Relaxed point defects in Yb6AlCu22 (Fm-3m)

Each is one defect in a periodic cell, named by the atoms that it adds and removes. Nearby atoms may have rearranged, and its site needn't be the most stable one. Unless it was free, the lattice is the bulk crystal's, which may come from another functional.

One interstitial H atom (AlCu22HYb6), relaxed in r2SCAN with the lattice free:
30
Lattice="6.0051 0 -6.0051 -6.0051 -6.0051 0 0 6.0051 -6.0051" pbc="T T T"
Cu 2.097 2.102 -9.91
Cu 3.9 3.904 -9.91
Yb -0.004 0 -9.482
Cu 2.998 0 -9.008
Cu 6.001 3.003 -9.008
Cu 3.9 2.102 -8.107
Cu 2.097 3.904 -8.107
Cu -1.492 -1.488 -7.494
Cu 1.484 -1.488 -7.494
Cu -1.492 1.488 -7.494
Cu 1.484 1.488 -7.494
Yb -0.004 -3.476 -6.006
Cu 2.998 -3.002 -6.006
Yb -3.481 0 -6.006
Al -0.004 0 -6.006
Yb 3.472 0 -6.006
H 6.001 0 -6.006
Cu 2.998 3.003 -6.006
Yb -0.004 3.477 -6.006
Cu -1.492 -1.488 -4.518
Cu 1.484 -1.488 -4.518
Cu -1.492 1.488 -4.518
Cu 1.484 1.488 -4.518
Cu -2.106 -3.903 -3.905
Cu -3.908 -2.101 -3.905
Cu -0.004 -3.002 -3.003
Cu 2.998 0 -3.003
Yb -0.004 0 -2.529
Cu -3.908 -3.903 -2.102
Cu -2.106 -2.101 -2.102
